Relaxed structures from a DFT study of the aqueous oxidation of the Ge-Sn bond of GeH2(OH)-SnH3 (a cluster model of GeSn) by peracetic acid; 3 further explicit waters, one-step oxidation

They can include metastable forms and fragments. Learned potentials proposed many of the starting structures.

The reactants' complex (2 C, 1 Ge, 16 H, 7 O and 1 Sn atoms, singlet), relaxed in B3LYP-D4 in a continuum of water:
27
pbc="F F F"
O 0.11 -0.636 -1.601
Ge 1.228 0.836 -1.525
Sn 0.095 2.72 -0.097
O 0.001 -2.084 0.544
O 1.059 -1.503 1.31
C 0.646 -0.519 2.138
C 1.797 0.031 2.922
O -0.505 -0.136 2.206
O -2.883 -0.655 0.809
O 0.922 -2.639 -3.305
O -2.495 0.025 -1.803
H 0.039 -1.528 -0.312
H 2.51 0.234 -0.924
H 1.475 1.234 -2.997
H 0.194 4.21 -0.946
H 0.887 2.903 1.41
H -1.555 2.354 0.173
H -0.839 -0.372 -1.753
H 1.51 0.073 3.983
H 2.707 -0.566 2.793
H 1.975 1.06 2.573
H -3.491 -0.077 1.294
H -2.017 -0.544 1.26
H 1.278 -3.32 -2.716
H 0.623 -1.92 -2.699
H -2.701 -0.167 -0.852
H -2.571 0.988 -1.885

The products' complex (2 C, 1 Ge, 16 H, 7 O and 1 Sn atoms, singlet), relaxed in B3LYP-D4 in a continuum of water:
27
pbc="F F F"
O 1.458 -1.224 1.374
Ge 2.872 -0.067 1.452
Sn -0.724 -0.708 0.614
O 3.643 -0.047 -0.166
O -2.253 1.779 -0.838
C -3.09 0.889 -0.584
C -4.546 1.067 -0.949
O -2.795 -0.225 -0.003
O 2.014 1.181 -2
O 0.327 2.656 -0.425
O 2.186 -3.773 0.9
H 1.724 -2.169 1.204
H 3.913 -0.645 2.409
H 2.219 1.274 1.787
H -0.596 0.629 1.649
H -0.113 -0.664 -0.967
H -1.239 -2.198 1.246
H 3.071 0.406 -0.839
H -5.157 1.023 -0.033
H -4.716 2.023 -1.459
H -4.867 0.236 -1.595
H 1.386 1.72 -1.455
H 1.467 0.462 -2.354
H -0.585 2.294 -0.531
H 0.588 2.398 0.473
H 1.486 -4.401 1.141
H 2.328 -3.918 -0.049

A reactant or product on its own (1 Ge, 6 H, 2 O and 1 Sn atoms, singlet), relaxed in B3LYP-D4 in a continuum of water:
10
pbc="F F F"
O 1.455 0.366 -1.668
Ge 1.479 0.309 0.15
O 0.096 -0.668 0.701
Sn -1.885 -0.275 0.459
H 1.682 -0.492 -2.06
H 1.321 1.782 0.546
H 2.746 -0.414 0.624
H -2.328 -1.111 -0.961
H -2.003 1.424 0.327
H -2.563 -0.922 1.883
